Relaxed structures: amorphous Co70P18B12

A learned potential made each cell by melting and quenching, and DFT then relaxed it at 0 K.

A cell of the glass, with its volume free (12 B, 70 Co and 18 P atoms), relaxed in r2SCAN:
100
Lattice="10.0651 0 0 0 10.0651 0 0 0 10.0651" pbc="T T T"
B 8.703 8.292 0.207
Co 1.536 3.407 0.366
Co 6.996 7.169 0.408
Co 0.648 8.92 0.395
Co 4.888 5.974 0.608
Co 9.706 6.581 0.817
Co 7.121 9.499 0.837
Co 3.664 2.233 0.906
Co 9.493 1.739 1.022
Co 5.937 3.483 0.985
B 1.586 7.277 1.123
B 9.067 9.851 1.173
P 3.553 4.413 1.31
Co 4.827 8.734 1.297
Co 1.607 1.295 1.586
Co 5.607 0.977 1.681
Co 7.397 5.322 1.703
Co 1.638 5.414 1.773
Co 9.705 4.208 1.86
P 7.82 2.91 2.025
Co 2.354 9.191 1.952
P 5.714 7.053 2.366
Co 8.598 8.184 2.371
Co 3.294 7.074 2.47
Co 7.974 0.792 2.832
Co 2.241 3.231 2.827
Co 5.007 5.07 2.911
Co 0.212 9.953 2.884
P 9.168 6.064 2.979
P 4.086 1.876 3.122
Co 0.868 7.515 3.057
Co 6.46 9.01 3.247
Co 9.98 2.427 3.354
Co 4.174 9.756 3.375
Co 6.22 2.646 3.563
P 2.889 5.303 3.785
Co 8.198 4.27 3.925
Co 7.08 6.488 3.904
B 2.563 8.551 3.875
Co 2.144 0.813 4.047
Co 0.659 4.93 4.168
Co 4.729 7.577 4.416
P 8.64 9.229 4.389
B 8.195 2.281 4.493
Co 3.96 3.552 4.575
P 5.945 4.615 4.793
P 1.484 2.733 4.917
B 5.376 9.446 4.941
Co 2.232 6.934 5.039
Co 9.29 7.155 4.98
Co 7.064 0.651 5.168
Co 9.665 0.982 5.19
Co 0.91 9.028 5.235
Co 4.533 1.246 5.341
Co 7.029 8.192 5.614
Co 9.599 3.391 5.723
Co 3.259 9.242 5.654
Co 7.067 3.173 5.883
Co 4.051 5.635 5.899
Co 7.265 5.709 6.252
Co 1.941 4.165 6.478
P 5.398 7.237 6.518
Co 2.19 1.311 6.661
Co 8.893 9.199 6.704
Co 4.658 3.587 6.822
Co 9.888 5.672 6.755
P 1.144 7.395 6.842
P 6.075 1.655 6.968
B 8.4 7.201 6.964
Co 5.47 9.614 6.972
P 0.161 0.771 7.282
P 8.34 4.07 7.408
Co 8.273 1.755 7.495
Co 3.392 7.515 7.527
P 3.454 9.804 7.841
P 3.191 5.325 7.938
Co 1.403 9.162 8.066
B 7.132 0.202 8.221
Co 4.277 1.696 8.206
Co 5.439 5.872 8.228
P 2.397 2.947 8.292
Co 7.154 8.279 8.318
Co 0.231 3.741 8.367
Co 6.399 3.384 8.47
Co 9.59 7.672 8.548
Co 8.101 5.807 8.696
Co 1.329 6.193 8.987
Co 1.092 1.4 9.149
Co 8.989 10.061 9.12
B 9.27 2.164 9.184
Co 4.147 3.941 9.306
P 5.1 7.771 9.308
Co 5.427 10 9.4
B 6.503 5.022 9.843
Co 7.316 1.589 9.868
B 5.331 1.993 9.867
Co 3.017 0.133 10.003
Co 8.316 3.803 9.985
B 0.068 4.85 10.013
Co 2.983 7.835 9.966

A cell of the glass, with its volume free (12 B, 70 Co and 18 P atoms), relaxed in r2SCAN:
100
Lattice="10.0939 0 0 0 10.0939 0 0 0 10.0939" pbc="T T T"
Co 6.534 2.983 0.212
Co 0.826 6.344 0.188
P 8.107 8.912 0.263
P 2.192 8.024 0.368
Co 4.04 5.633 0.489
Co 9.09 1.535 0.603
Co 0.284 9.252 0.61
P 4.292 3.491 0.921
Co 6.125 8.38 0.945
B 4.513 9.753 0.957
Co 6.645 5.701 1.052
Co 2.049 4.355 1.239
Co 1.305 1.47 1.331
Co 8.605 3.849 1.463
Co 8.8 7.12 1.503
B 0.372 3.232 1.773
Co 6.061 0.567 1.893
P 7.521 2.071 2.074
P 4.923 6.71 2.13
Co 2.319 9.421 2.079
Co 3.668 1.268 2.236
Co 2.619 6.92 2.21
B 0.321 0.072 2.348
Co 8.365 9.61 2.296
P 0.532 6.287 2.458
Co 5.509 2.874 2.605
P 7.894 5.346 2.836
Co 3.757 4.683 2.878
Co 4.601 8.934 2.917
Co 9.601 1.906 3.101
Co 1.931 2.873 3.087
Co 6.811 7.425 3.177
Co 0.427 8.418 3.396
B 6.57 9.415 3.363
Co 0.02 4.375 3.51
Co 5.927 5.161 3.708
Co 7.699 3.408 3.798
B 9.57 0.009 3.881
Co 1.581 0.627 3.938
P 2.643 8.394 4.021
Co 5.208 0.949 4.191
Co 7.549 0.91 4.172
Co 9.069 6.519 4.155
Co 4.328 6.88 4.24
P 2.25 4.522 4.463
Co 1.424 6.52 4.532
Co 8.321 8.765 4.714
Co 3.451 2.355 4.768
P 5.72 3.198 4.783
B 9.208 2.789 4.887
P 6.598 6.725 5.236
Co 5.879 8.822 5.212
Co 1.014 2.994 5.512
Co 4.158 4.697 5.527
B 9.976 7.747 5.452
Co 3.665 9.79 5.454
Co 9.712 0.95 5.575
Co 8.825 4.555 5.765
Co 1.377 9.005 5.79
B 10.092 6.028 5.956
P 2.03 1.145 6.063
Co 7.58 2.479 6.181
Co 3.16 7.153 6.184
Co 6.522 4.789 6.331
Co 7.462 0.012 6.513
Co 1.758 5.103 6.507
Co 8.295 6.845 6.649
Co 5.144 2.405 6.753
B 9.502 2.887 6.758
P 5.338 0.175 6.999
Co 9.385 8.96 6.98
Co 2.895 3.111 7.202
Co 5.426 6.929 7.157
B 8.793 1.28 7.322
Co 0.909 7.169 7.389
P 3.751 5.392 7.543
P 3.035 8.845 7.467
B 0.909 3.644 7.716
Co 3.377 0.825 7.797
Co 0.726 1.674 7.771
Co 9.758 5.184 8.011
P 6.576 3.445 8.109
Co 7.06 8.518 8.363
Co 1.16 9.254 8.449
Co 6.688 1.161 8.561
Co 8.586 2.778 8.603
Co 7.116 5.691 8.585
Co 3.264 7.196 8.766
Co 8.991 0.115 8.857
Co 4.558 3.837 8.877
Co 2.137 4.837 8.947
Co 9.17 7.498 8.981
Co 4.829 9.233 8.973
P 5.469 7.018 9.433
Co 2.567 2.478 9.513
B 0.78 0.909 9.585
Co 0.348 3.456 9.832
Co 2.739 0.081 10.019
Co 4.696 1.413 9.978
P 8.772 5.389 9.996

A cell of the glass, with its volume free (12 B, 70 Co and 18 P atoms), relaxed in r2SCAN:
100
Lattice="10.0723 0 0 0 10.0723 0 0 0 10.0723" pbc="T T T"
Co 7.89 0.494 0.13
Co 5.995 8.875 0.082
Co 0.4 0.865 0.229
Co 4.247 6.805 0.222
P 5.495 3.265 0.328
B 9.441 9.042 0.325
Co 5.324 1.124 0.474
Co 2.909 0.233 0.642
Co 9.082 2.939 0.581
Co 6.944 6.594 0.644
Co 3.356 2.718 0.849
Co 7.293 4.236 0.974
Co 9.321 7.039 1.012
B 7.782 8.569 0.953
B 1.251 2.44 1.26
Co 1.741 6.661 1.328
Co 1.026 8.901 1.481
Co 0.846 4.317 1.716
Co 4.896 4.863 1.668
P 4.583 9.384 1.652
P 7.933 1.739 2.011
B 2.886 4.488 2.057
Co 8.928 9.816 2.156
Co 5.45 7.496 2.337
P 3.555 6.437 2.438
P 1.741 0.658 2.465
Co 6.016 2.689 2.636
Co 4.08 1.241 2.696
Co 10.059 1.965 2.717
P 7.144 5.595 2.708
Co 6.504 10.066 2.679
Co 7.811 7.692 2.754
B 4.127 3.436 2.887
P 0.097 7.682 3.058
Co 2.253 2.889 3.188
Co 8.197 3.671 3.292
Co 9.409 5.765 3.547
Co 2.198 8.061 3.543
Co 1.939 5.497 3.669
P 0.352 3.845 3.899
Co 4.444 9.131 3.94
B 8.16 9.354 3.907
Co 5.492 4.836 4.102
Co 0.315 9.757 4.071
Co 8.225 1.26 4.216
P 5.633 1.157 4.394
Co 2.588 0.696 4.502
Co 6.315 7.383 4.527
Co 3.993 6.721 4.551
Co 4.101 2.708 4.815
Co 8.813 7.788 4.924
B 3.619 4.769 4.97
Co 6.74 3.06 5.124
Co 7.523 5.468 5.092
Co 0.386 2.018 5.29
Co 6.778 9.612 5.352
Co 1.912 3.956 5.571
Co 0.674 6.477 5.622
Co 9.435 4.28 5.823
Co 2.433 8.42 5.923
P 4.651 8.226 6.023
P 1.201 0.14 6.093
Co 4.373 0.326 6.055
P 8.435 2.074 6.318
Co 2.919 5.975 6.538
Co 4.848 4.076 6.61
Co 5.664 6.324 6.747
Co 2.618 1.791 6.763
P 7.981 8.437 6.758
Co 6.057 1.694 6.908
Co 8.666 6.34 6.998
B 0.844 3.23 7.113
Co 7.226 4.297 7.122
Co 0.053 8.647 7.052
B 1.557 7.291 7.392
Co 6.047 8.899 7.604
Co 8.025 0.39 7.685
Co 0.363 1.295 7.749
Co 0.757 5.287 7.751
Co 2.717 3.879 7.872
Co 3.709 7.79 8.021
Co 9.143 3.392 8.067
Co 1.943 9.569 8.339
P 3.968 5.576 8.414
Co 4.291 0.214 8.462
Co 4.557 2.604 8.523
B 6.315 0.482 8.844
P 6.011 7.114 8.83
B 9.694 9.733 8.798
P 2.56 1.614 9.018
Co 7.04 2.483 8.978
Co 5.971 4.902 8.981
Co 8.184 8.167 8.983
B 9.034 1.674 9.077
Co 8.45 5.456 9.166
Co 0.605 7.588 9.205
Co 1.064 3.156 9.439
P 0.413 5.435 9.979
P 2.597 8.247 10.02
Co 2.665 4.856 10.07

A cell of the glass, with its volume free (12 B, 70 Co and 18 P atoms), relaxed in r2SCAN:
100
Lattice="10.073 0 0 0 10.073 0 0 0 10.073" pbc="T T T"
Co 9.359 4.943 0.031
Co 4.373 8.471 0.198
P 1.597 3.839 0.262
Co 5.923 3.04 0.408
Co 7.846 1.383 0.491
P 8.711 9.429 0.732
Co 1.969 8.44 0.844
P 3.15 6.687 0.932
B 1.85 0.445 0.994
P 8.017 3.542 1.084
Co 0.009 1.113 1.347
B 0.192 6.298 1.255
Co 4.905 5.442 1.397
Co 6.563 7.372 1.469
B 5.477 9.476 1.535
P 4.248 2.39 1.553
Co 2.145 2.346 1.788
Co 3.607 0.062 1.939
Co 8.222 5.845 1.914
Co 0.037 3.634 2.024
Co 2.018 5.166 1.958
Co 9.651 8.036 2.081
Co 5.973 1.293 2.296
Co 4.487 7.801 2.497
Co 7.307 9.42 2.481
Co 6.561 3.988 2.635
Co 8.394 2.11 2.843
Co 1.298 9.678 2.788
B 3.656 6.006 3.086
Co 2.006 7.417 3.073
Co 4.015 3.996 3.274
Co 0.104 6.028 3.288
Co 0.631 1.679 3.649
B 6.268 8.028 3.568
Co 3.667 1.587 3.672
Co 5.863 6.072 3.739
Co 9.193 9.84 3.707
P 8.195 5.135 3.927
P 2.983 9.288 4.032
P 5.622 2.581 4.068
P 2.119 3.189 4.115
Co 8.237 7.495 4.103
B 0.227 7.998 4.06
Co 5.154 9.638 4.077
Co 10.028 3.88 4.391
Co 2.093 5.404 4.44
Co 7.081 0.83 4.521
B 4.108 5.374 4.721
Co 3.965 7.391 4.776
Co 7.51 3.305 4.879
P 9.059 1.695 5.145
Co 0.809 9.76 5.274
Co 1.693 7.634 5.634
Co 6.272 7.946 5.642
Co 2.322 1.56 5.7
Co 5.138 4.026 5.706
Co 9.927 6.03 5.694
Co 4.832 1.56 5.828
Co 7.353 5.731 5.809
B 5.294 6.167 5.8
Co 8.559 9.485 6.065
B 8.446 7.402 6.155
Co 3.519 9.416 6.151
Co 1.545 3.939 6.264
P 6.091 9.958 6.386
Co 9.164 3.823 6.561
Co 3.417 5.67 6.623
B 3.571 3.065 6.719
B 4.271 7.441 6.822
Co 7.387 1.615 6.899
P 7 3.884 6.958
Co 0.037 1.624 7.089
P 1.302 5.899 7.383
Co 1.538 9.926 7.434
B 1.966 2.401 7.497
Co 9.991 7.887 7.525
Co 5.871 5.622 7.712
Co 3.551 1.187 7.829
Co 7.464 7.842 7.825
Co 8.686 5.732 7.909
Co 5.315 2.87 7.982
Co 2.507 7.816 8.02
Co 5.061 8.821 7.952
Co 0.402 3.774 8.442
Co 8.618 9.947 8.418
Co 2.839 4.003 8.456
Co 7.984 3.281 8.84
P 6.53 1.242 8.874
Co 4.022 6.342 9.054
P 9.565 1.786 9.215
P 2.918 9.749 9.278
Co 1.63 1.694 9.426
P 4.74 4.393 9.376
P 6.02 7.265 9.353
Co 0.514 9.377 9.53
Co 1.395 6.099 9.634
Co 8.895 7.34 9.816
Co 6.707 9.302 9.921
Co 4.721 0.866 9.98
Co 6.971 5.353 9.967
